Relaxed structures from a DFT study of NH2 adsorbed on Ru(10-15)

They can include metastable forms and reference structures, such as a clean host or a free molecule. Learned potentials proposed many of the starting structures, and made any amorphous part.

A slab (H2NRu80), relaxed in rev-vdW-DF2 with the first 40 atoms held:
83
Lattice="12.5651 0 0 -1.1695 10.7792 0 0 0 22.5" pbc="T T F"
Ru 6.883 0.747 6
Ru 6.591 3.442 6
Ru 6.299 6.136 6
Ru 6.006 8.831 6
Ru 0.308 0.034 6.134
Ru 0.016 2.728 6.134
Ru -0.276 5.423 6.134
Ru -0.569 8.118 6.134
Ru 4.544 1.856 6.804
Ru 4.252 4.551 6.804
Ru 3.96 7.246 6.804
Ru 3.667 9.941 6.804
Ru 10.535 1.143 6.937
Ru 10.242 3.838 6.937
Ru 9.95 6.533 6.937
Ru 9.657 9.227 6.937
Ru 2.498 0.271 7.607
Ru 2.205 2.966 7.607
Ru 1.913 5.661 7.607
Ru 1.621 8.355 7.607
Ru 8.196 2.252 7.741
Ru 7.903 4.947 7.741
Ru 7.611 7.642 7.741
Ru 7.318 10.337 7.741
Ru 0.159 1.381 8.411
Ru -0.134 4.075 8.411
Ru -0.426 6.77 8.411
Ru -0.718 9.465 8.411
Ru 6.149 0.667 8.544
Ru 5.857 3.362 8.544
Ru 5.564 6.057 8.544
Ru 5.272 8.752 8.544
Ru 10.385 2.49 9.214
Ru 10.092 5.185 9.214
Ru 9.8 7.88 9.214
Ru 9.508 10.574 9.214
Ru 3.81 1.777 9.348
Ru 3.518 4.471 9.348
Ru 3.225 7.166 9.348
Ru 2.933 9.861 9.348
Ru 8.348 0.904 10.009
Ru 8.053 3.601 10.011
Ru 7.763 6.297 10.009
Ru 7.472 8.991 10.01
Ru 1.765 0.19 10.11
Ru 1.474 2.886 10.112
Ru 1.18 5.582 10.11
Ru 0.89 8.276 10.111
Ru 5.998 2.009 10.803
Ru 5.705 4.716 10.803
Ru 5.42 7.401 10.79
Ru 5.127 10.104 10.79
Ru 11.972 1.297 10.932
Ru 11.674 3.993 10.933
Ru 11.385 6.69 10.934
Ru 11.09 9.384 10.935
Ru 3.927 0.431 11.649
Ru 3.637 3.121 11.611
Ru 3.343 5.811 11.649
Ru 9.621 2.407 11.745
Ru 9.328 5.104 11.746
Ru 9.046 7.798 11.74
Ru 3.048 8.51 11.654
Ru 8.754 10.492 11.741
Ru 1.582 1.535 12.318
Ru 1.284 4.227 12.318
Ru 0.991 6.926 12.324
Ru 0.701 9.614 12.323
Ru 7.543 0.828 12.479
Ru 7.299 3.519 12.454
Ru 6.96 6.202 12.478
Ru 6.672 8.905 12.467
Ru 11.887 2.651 13.078
Ru 11.595 5.348 13.078
Ru 11.309 8.044 13.08
Ru 11.015 10.742 13.079
Ru 4.739 7.32 13.222
Ru 4.445 10.036 13.222
Ru 5.319 1.861 13.29
Ru 5.009 4.714 13.29
N 5.002 3.27 14.783
H 4.093 3.171 15.25
H 5.74 3.35 15.488

A slab (H2NRu80), relaxed in rev-vdW-DF2 with the first 40 atoms held:
83
Lattice="12.5651 0 0 -1.1695 10.7792 0 0 0 22.5" pbc="T T F"
Ru 6.883 0.747 6
Ru 6.591 3.442 6
Ru 6.299 6.136 6
Ru 6.006 8.831 6
Ru 0.308 0.034 6.134
Ru 0.016 2.728 6.134
Ru -0.276 5.423 6.134
Ru -0.569 8.118 6.134
Ru 4.544 1.856 6.804
Ru 4.252 4.551 6.804
Ru 3.96 7.246 6.804
Ru 3.667 9.941 6.804
Ru 10.535 1.143 6.937
Ru 10.242 3.838 6.937
Ru 9.95 6.533 6.937
Ru 9.657 9.227 6.937
Ru 2.498 0.271 7.607
Ru 2.205 2.966 7.607
Ru 1.913 5.661 7.607
Ru 1.621 8.355 7.607
Ru 8.196 2.252 7.741
Ru 7.903 4.947 7.741
Ru 7.611 7.642 7.741
Ru 7.318 10.337 7.741
Ru 0.159 1.381 8.411
Ru -0.134 4.075 8.411
Ru -0.426 6.77 8.411
Ru -0.718 9.465 8.411
Ru 6.149 0.667 8.544
Ru 5.857 3.362 8.544
Ru 5.564 6.057 8.544
Ru 5.272 8.752 8.544
Ru 10.385 2.49 9.214
Ru 10.092 5.185 9.214
Ru 9.8 7.88 9.214
Ru 9.508 10.574 9.214
Ru 3.81 1.777 9.348
Ru 3.518 4.471 9.348
Ru 3.225 7.166 9.348
Ru 2.933 9.861 9.348
Ru 8.348 0.907 10.008
Ru 8.056 3.601 10.01
Ru 7.763 6.295 10.008
Ru 7.475 8.991 10.013
Ru 1.766 0.196 10.111
Ru 1.473 2.881 10.118
Ru 1.18 5.585 10.118
Ru 0.889 8.27 10.111
Ru 6.004 2.016 10.793
Ru 5.708 4.711 10.797
Ru 5.419 7.404 10.795
Ru 5.123 10.099 10.797
Ru 11.965 1.305 10.935
Ru 11.673 3.993 10.935
Ru 11.382 6.681 10.935
Ru 11.105 9.385 10.942
Ru 3.926 0.428 11.649
Ru 3.632 3.122 11.645
Ru 3.34 5.815 11.647
Ru 3.05 8.508 11.647
Ru 9.63 2.404 11.74
Ru 9.336 5.108 11.739
Ru 9.051 7.796 11.726
Ru 8.758 10.496 11.725
Ru 1.558 1.52 12.335
Ru 1.284 4.228 12.322
Ru 0.971 6.931 12.335
Ru 0.743 9.623 12.302
Ru 7.551 0.82 12.469
Ru 7.255 3.515 12.472
Ru 6.967 6.21 12.47
Ru 6.67 8.905 12.473
Ru 11.885 2.664 13.086
Ru 11.595 5.337 13.086
Ru 11.314 8.097 13.132
Ru 11.033 10.687 13.133
Ru 5.321 1.94 13.228
Ru 5.028 4.636 13.231
Ru 4.738 7.331 13.229
Ru 4.448 10.027 13.231
N 10.828 9.355 14.743
H 9.885 9.253 15.131
H 11.504 9.427 15.507
